Relaxed structures from a DFT study of As on Al's site at the intrinsic stacking fault on (111) in AlP (F-43m)

They can include metastable forms, forms that only their symmetry keeps from distorting, and reference structures, such as a clean host or a free molecule. Many lattices were held, and may come from another functional. Learned potentials proposed many of the starting structures, and made any amorphous part.

A periodic cell with the fault and a point defect at one site (95 Al, 1 As and 96 P atoms), relaxed in r2SCAN:
192
Lattice="11.6084 -6.7021 0 0 13.4042 0 0 0 25.2968" pbc="T T T"
P 5.807 -3.351 2.357
P 9.676 -3.349 2.359
P 3.873 -0.001 2.359
P 7.741 0 2.358
P 1.937 3.353 2.359
P 5.806 3.351 2.357
P 9.674 3.351 2.358
P 0.002 6.702 2.357
P 3.872 6.702 2.358
P 7.74 6.701 2.359
P 1.939 10.053 2.358
P 0.002 0.002 2.512
Al 7.741 -4.468 3.147
Al 5.809 -1.118 3.149
Al 9.675 -1.114 3.149
Al 3.872 2.234 3.147
Al 7.74 2.233 3.149
Al 1.937 5.587 3.149
Al 5.804 5.585 3.149
Al 0.002 8.936 3.147
Al 3.873 8.935 3.149
Al 1.956 -1.128 3.175
Al 0.002 2.257 3.176
Al 9.657 5.574 3.175
P 7.741 -4.468 5.517
P 1.947 -1.123 5.539
P 5.807 -1.118 5.519
P 9.676 -1.114 5.519
P 0.002 2.248 5.54
P 3.87 2.234 5.517
P 7.739 2.234 5.519
P 1.936 5.588 5.519
P 5.804 5.584 5.519
P 9.664 5.579 5.539
P 0.002 8.938 5.517
P 3.873 8.936 5.519
Al 9.674 -5.584 6.31
Al 3.88 -2.239 6.319
Al 7.742 -2.234 6.306
Al 1.937 1.118 6.31
Al 5.805 1.116 6.306
Al 9.675 1.119 6.306
Al 0.002 4.479 6.32
Al 3.869 4.468 6.306
Al 7.731 4.463 6.32
Al 1.937 7.821 6.306
Al 5.807 7.818 6.306
Al 0.002 11.17 6.31
P 9.674 -5.584 8.678
P 3.875 -2.236 8.685
P 7.741 -2.234 8.675
P 1.937 1.118 8.678
P 5.804 1.117 8.676
P 9.674 1.119 8.676
P 0.001 4.474 8.686
P 3.869 4.469 8.676
P 7.735 4.466 8.685
P 1.936 7.821 8.676
P 5.806 7.819 8.676
P 0.001 11.17 8.678
Al 5.809 -3.353 9.474
Al 9.675 -3.35 9.472
Al 0.001 0.001 9.471
Al 3.871 0 9.472
Al 7.74 0.001 9.47
Al 5.801 3.35 9.474
Al 1.936 3.352 9.472
Al 9.674 3.351 9.472
Al 0.001 6.708 9.475
Al 3.87 6.703 9.47
Al 7.739 6.703 9.472
Al 1.936 10.053 9.472
P 5.807 -3.352 11.849
P 9.674 -3.351 11.847
P 0.001 0 11.847
P 3.871 0.001 11.847
P 7.74 0 11.846
P 1.936 3.351 11.847
P 5.803 3.35 11.849
P 9.675 3.351 11.847
P 0.001 6.704 11.849
P 3.87 6.702 11.846
P 7.74 6.703 11.847
P 1.935 10.053 11.847
Al 9.675 -5.585 12.639
Al 3.87 -2.234 12.637
Al 7.741 -2.233 12.64
Al 1.936 1.117 12.64
Al 5.805 1.116 12.64
Al 9.674 1.117 12.64
Al 0.001 4.468 12.637
Al 3.87 4.469 12.64
Al 7.74 4.468 12.637
Al 1.937 7.82 12.64
Al 5.805 7.818 12.64
Al 0.001 11.17 12.64
P 9.675 -5.586 15.015
P 3.869 -2.234 15.012
P 7.74 -2.234 15.016
P 1.936 1.116 15.015
P 5.806 1.116 15.016
P 9.675 1.116 15.016
P 0.002 4.465 15.012
P 3.871 4.468 15.016
P 7.742 4.468 15.012
P 1.937 7.818 15.016
P 5.805 7.818 15.016
P 0.001 11.169 15.015
Al 5.803 -3.35 15.798
Al 9.675 -3.351 15.8
Al 0.002 -0.001 15.802
Al 3.871 -0.001 15.801
Al 7.741 -0.001 15.804
Al 1.936 3.351 15.801
Al 5.808 3.352 15.798
Al 9.675 3.35 15.801
Al 0.002 6.698 15.798
Al 3.871 6.702 15.804
Al 7.741 6.701 15.801
Al 1.937 10.053 15.801
P 9.675 -3.352 18.169
P 5.801 -3.349 18.166
P 0.002 -0.001 18.171
P 3.872 -0.001 18.169
P 7.741 -0.001 18.173
P 1.938 3.349 18.169
P 9.677 3.349 18.169
P 5.812 3.353 18.166
P 0.002 6.694 18.165
P 3.872 6.701 18.173
P 7.741 6.702 18.169
P 1.936 10.051 18.169
Al 7.735 -4.466 18.949
Al 3.878 2.236 18.949
Al 0.002 8.927 18.949
Al 1.938 -1.119 18.957
Al 5.806 -1.117 18.96
Al 9.676 -1.12 18.96
Al 0.002 2.234 18.957
Al 7.743 2.233 18.96
Al 1.937 5.582 18.96
Al 5.808 5.585 18.96
Al 9.675 5.583 18.957
Al 3.871 8.935 18.96
P 7.732 -4.464 21.316
P 1.939 -1.12 21.327
P 5.806 -1.118 21.331
P 9.676 -1.12 21.331
P 0.003 2.234 21.328
P 3.882 2.238 21.316
P 7.743 2.233 21.331
P 1.938 5.582 21.331
P 5.808 5.585 21.331
P 9.676 5.583 21.328
P 0.003 8.922 21.315
P 3.871 8.935 21.331
Al 9.667 -5.581 22.093
Al 3.873 -2.236 22.12
Al 7.741 -2.236 22.12
Al 1.948 1.121 22.092
Al 5.808 1.116 22.12
Al 9.677 1.114 22.119
Al 0.003 4.468 22.12
Al 3.874 4.467 22.119
Al 7.741 4.466 22.12
Al 1.937 7.816 22.12
Al 5.806 7.818 22.12
Al 0.003 11.155 22.092
P 9.571 -5.524 24.446
P 2.043 1.178 24.445
P 0.003 11.042 24.443
P 3.873 -2.236 24.492
P 7.733 -2.227 24.491
P 5.819 1.119 24.491
P 9.673 1.103 24.491
P 0.003 4.468 24.492
P 3.882 4.475 24.491
P 7.742 4.467 24.492
P 1.941 7.805 24.491
P 5.795 7.821 24.491
Al 5.808 -3.353 25.283
Al 9.668 -3.326 25.287
As 0.003 -0.001 25.29
Al 3.898 -0.006 25.286
Al 7.741 -0.001 25.283
Al 5.807 3.35 25.283
Al 9.659 3.329 25.285
Al 1.946 3.376 25.286
Al 0.003 6.702 25.283
Al 3.873 6.7 25.284
Al 7.716 6.696 25.286
Al 1.955 10.031 25.285
